Relaxed structures from a DFT study of RhCl adsorbed on Rh(111) precovered with 6.0 N per nm²

They can include metastable forms and reference structures, such as a clean host or a free molecule. Learned potentials proposed many of the starting structures, and made any amorphous part.

A slab (ClN6Rh65), relaxed in rev-vdW-DF2 with the first 32 atoms held:
72
Lattice="10.7803 0 0 -5.3901 9.336 0 0 0 25" pbc="T T F"
Rh 0 1.556 6
Rh 2.695 1.556 6
Rh 5.39 1.556 6
Rh 8.085 1.556 6
Rh -1.347 3.89 6
Rh 1.347 3.89 6
Rh 4.043 3.89 6
Rh 6.738 3.89 6
Rh -2.695 6.224 6
Rh 0 6.224 6
Rh 2.695 6.224 6
Rh 5.39 6.224 6
Rh -4.043 8.558 6
Rh -1.348 8.558 6
Rh 1.348 8.558 6
Rh 4.043 8.558 6
Rh 1.347 0.778 8.2
Rh 4.043 0.778 8.2
Rh 6.738 0.778 8.2
Rh 9.433 0.778 8.2
Rh 0 3.112 8.2
Rh 2.695 3.112 8.2
Rh 5.39 3.112 8.2
Rh 8.085 3.112 8.2
Rh -1.347 5.446 8.2
Rh 1.347 5.446 8.2
Rh 4.043 5.446 8.2
Rh 6.738 5.446 8.2
Rh -2.695 7.78 8.2
Rh 0 7.78 8.2
Rh 2.695 7.78 8.2
Rh 5.39 7.78 8.2
Rh 5.376 0.015 10.324
Rh 8.059 0.006 10.337
Rh -2.696 4.674 10.325
Rh -0.006 4.672 10.35
Rh 4.034 6.985 10.329
Rh -5.375 9.333 10.332
Rh 2.709 0.006 10.385
Rh 1.343 2.332 10.374
Rh 4.034 2.332 10.363
Rh 6.747 2.328 10.44
Rh 9.421 2.337 10.372
Rh 2.694 4.662 10.384
Rh 5.401 4.675 10.384
Rh -1.34 6.998 10.376
Rh 1.346 7 10.375
Rh 6.737 6.992 10.389
Rh 3.995 8.579 12.432
Rh 8.162 1.519 12.631
Rh 0.052 1.604 12.612
Rh -1.317 3.862 12.585
Rh 4.085 3.942 12.609
Rh 6.739 3.914 12.603
Rh 1.339 3.958 12.645
Rh 0.067 6.216 12.646
Rh -2.655 6.281 12.622
Rh 5.399 6.275 12.648
Rh -1.317 8.505 12.616
Rh -3.956 8.558 12.622
Rh 1.375 8.579 12.56
Rh 5.406 1.58 12.726
Rh 2.676 1.593 12.836
Rh 2.744 6.259 12.925
N -2.657 4.675 13.641
N 0.043 9.206 13.707
N 4.052 2.508 13.781
N 1.178 0.673 13.905
N 1.29 5.414 13.856
N 4.287 7.28 13.857
Rh 5.095 8.977 14.662
Cl 8.582 1.126 15

A slab (ClN6Rh65), relaxed in rev-vdW-DF2 with the first 32 atoms held:
72
Lattice="10.7803 0 0 -5.3901 9.336 0 0 0 25" pbc="T T F"
Rh 0 1.556 6
Rh 2.695 1.556 6
Rh 5.39 1.556 6
Rh 8.085 1.556 6
Rh -1.347 3.89 6
Rh 1.347 3.89 6
Rh 4.043 3.89 6
Rh 6.738 3.89 6
Rh -2.695 6.224 6
Rh 0 6.224 6
Rh 2.695 6.224 6
Rh 5.39 6.224 6
Rh -4.043 8.558 6
Rh -1.348 8.558 6
Rh 1.348 8.558 6
Rh 4.043 8.558 6
Rh 1.347 0.778 8.2
Rh 4.043 0.778 8.2
Rh 6.738 0.778 8.2
Rh 9.433 0.778 8.2
Rh 0 3.112 8.2
Rh 2.695 3.112 8.2
Rh 5.39 3.112 8.2
Rh 8.085 3.112 8.2
Rh -1.347 5.446 8.2
Rh 1.347 5.446 8.2
Rh 4.043 5.446 8.2
Rh 6.738 5.446 8.2
Rh -2.695 7.78 8.2
Rh 0 7.78 8.2
Rh 2.695 7.78 8.2
Rh 5.39 7.78 8.2
Rh 5.381 0.013 10.326
Rh -2.696 4.675 10.327
Rh 0.002 4.675 10.341
Rh 4.042 6.995 10.321
Rh 2.706 0.012 10.377
Rh 8.076 0.003 10.352
Rh -1.349 2.336 10.357
Rh 1.349 2.345 10.389
Rh 4.036 2.332 10.351
Rh 6.726 2.335 10.409
Rh 2.697 4.658 10.387
Rh 5.396 4.667 10.39
Rh -4.038 7.003 10.383
Rh -1.342 6.999 10.375
Rh 1.346 7.004 10.391
Rh -5.384 9.327 10.356
Rh 8.143 1.538 12.528
Rh -1.351 3.832 12.542
Rh -0.018 1.557 12.648
Rh 4.056 3.94 12.593
Rh 6.745 3.905 12.615
Rh 2.716 6.231 12.624
Rh -2.711 6.296 12.639
Rh 0.066 6.26 12.638
Rh 5.418 6.259 12.608
Rh -1.333 8.515 12.606
Rh 1.384 8.585 12.575
Rh 4.023 8.604 12.602
Rh 5.401 1.573 12.731
Rh 1.298 3.964 12.691
Rh -3.999 8.588 12.652
Rh 2.658 1.613 12.809
N 4.069 7.05 13.68
N 0.031 9.205 13.704
N 1.244 0.745 13.807
N 4.045 2.508 13.769
N -2.663 4.691 13.757
N 0.598 5.086 14.07
Rh -1.106 5.116 14.82
Cl -1.505 5.299 17.01

A slab (ClN6Rh65), relaxed in rev-vdW-DF2 with the first 32 atoms held:
72
Lattice="10.7803 0 0 -5.3901 9.336 0 0 0 25" pbc="T T F"
Rh 0 1.556 6
Rh 2.695 1.556 6
Rh 5.39 1.556 6
Rh 8.085 1.556 6
Rh -1.347 3.89 6
Rh 1.347 3.89 6
Rh 4.043 3.89 6
Rh 6.738 3.89 6
Rh -2.695 6.224 6
Rh 0 6.224 6
Rh 2.695 6.224 6
Rh 5.39 6.224 6
Rh -4.043 8.558 6
Rh -1.348 8.558 6
Rh 1.348 8.558 6
Rh 4.043 8.558 6
Rh 1.347 0.778 8.2
Rh 4.043 0.778 8.2
Rh 6.738 0.778 8.2
Rh 9.433 0.778 8.2
Rh 0 3.112 8.2
Rh 2.695 3.112 8.2
Rh 5.39 3.112 8.2
Rh 8.085 3.112 8.2
Rh -1.347 5.446 8.2
Rh 1.347 5.446 8.2
Rh 4.043 5.446 8.2
Rh 6.738 5.446 8.2
Rh -2.695 7.78 8.2
Rh 0 7.78 8.2
Rh 2.695 7.78 8.2
Rh 5.39 7.78 8.2
Rh 5.386 0.012 10.329
Rh 4.038 2.327 10.35
Rh 0.01 4.665 10.315
Rh 4.043 7.006 10.335
Rh 6.731 7.004 10.35
Rh 2.708 0.012 10.372
Rh 8.075 0.008 10.363
Rh -1.344 2.334 10.368
Rh 1.345 2.334 10.403
Rh 6.715 2.341 10.408
Rh -2.702 4.679 10.351
Rh 2.695 4.654 10.383
Rh 5.393 4.658 10.387
Rh -1.343 7.003 10.369
Rh 1.355 7.001 10.389
Rh 5.388 9.329 10.364
Rh -1.366 3.855 12.515
Rh -2.732 6.275 12.539
Rh 8.107 1.601 12.626
Rh 1.335 3.922 12.616
Rh 4.054 3.941 12.579
Rh 6.794 3.904 12.635
Rh 2.702 6.21 12.607
Rh 5.46 6.22 12.596
Rh 0.012 6.252 12.601
Rh -3.973 8.533 12.64
Rh -1.335 8.5 12.626
Rh 1.354 8.538 12.58
Rh 5.413 1.561 12.714
Rh 0.015 1.494 12.771
Rh 2.682 1.587 12.803
Rh 4.014 8.549 12.79
N -0.082 4.704 13.738
N 4.073 6.859 13.718
N 0.031 9.203 13.713
N 1.408 0.623 13.847
N 9.289 0.812 13.833
N 4.065 2.507 13.751
Rh -1.648 5.264 14.66
Cl 7.049 4.326 15.056

A slab (ClN6Rh65), relaxed in rev-vdW-DF2 with the first 32 atoms held:
72
Lattice="10.7803 0 0 -5.3901 9.336 0 0 0 25" pbc="T T F"
Rh 0 1.556 6
Rh 2.695 1.556 6
Rh 5.39 1.556 6
Rh 8.085 1.556 6
Rh -1.347 3.89 6
Rh 1.347 3.89 6
Rh 4.043 3.89 6
Rh 6.738 3.89 6
Rh -2.695 6.224 6
Rh 0 6.224 6
Rh 2.695 6.224 6
Rh 5.39 6.224 6
Rh -4.043 8.558 6
Rh -1.348 8.558 6
Rh 1.348 8.558 6
Rh 4.043 8.558 6
Rh 1.347 0.778 8.2
Rh 4.043 0.778 8.2
Rh 6.738 0.778 8.2
Rh 9.433 0.778 8.2
Rh 0 3.112 8.2
Rh 2.695 3.112 8.2
Rh 5.39 3.112 8.2
Rh 8.085 3.112 8.2
Rh -1.347 5.446 8.2
Rh 1.347 5.446 8.2
Rh 4.043 5.446 8.2
Rh 6.738 5.446 8.2
Rh -2.695 7.78 8.2
Rh 0 7.78 8.2
Rh 2.695 7.78 8.2
Rh 5.39 7.78 8.2
Rh 0.013 0 10.324
Rh 5.38 0.002 10.348
Rh 8.064 0.002 10.32
Rh 4.031 2.339 10.348
Rh -2.685 4.685 10.337
Rh 4.037 6.98 10.332
Rh 1.345 2.334 10.375
Rh 6.751 2.346 10.398
Rh 9.421 2.342 10.375
Rh -0.004 4.678 10.367
Rh 2.695 4.66 10.381
Rh 5.399 4.681 10.383
Rh -4.033 6.99 10.405
Rh -1.344 6.995 10.355
Rh 1.35 6.995 10.401
Rh -2.693 9.333 10.38
Rh 3.981 8.586 12.419
Rh 1.353 8.654 12.503
Rh 8.12 1.504 12.633
Rh 0.041 1.614 12.623
Rh 5.445 1.552 12.617
Rh -1.335 3.844 12.596
Rh 4.083 3.919 12.615
Rh 6.717 3.894 12.593
Rh 1.322 3.957 12.636
Rh 5.391 6.278 12.647
Rh -4.013 8.585 12.606
Rh -1.299 8.616 12.582
Rh -2.656 6.242 12.726
Rh 2.691 1.58 12.804
Rh 0.08 6.282 12.811
Rh 2.755 6.259 12.921
N 4.163 2.411 13.72
N 8.08 4.536 13.685
N -1.323 7.189 13.764
N 1.193 0.692 13.903
N 1.395 5.348 13.887
N 4.293 7.308 13.853
Rh 5.056 9.043 14.638
Cl 8.444 1.022 15.016
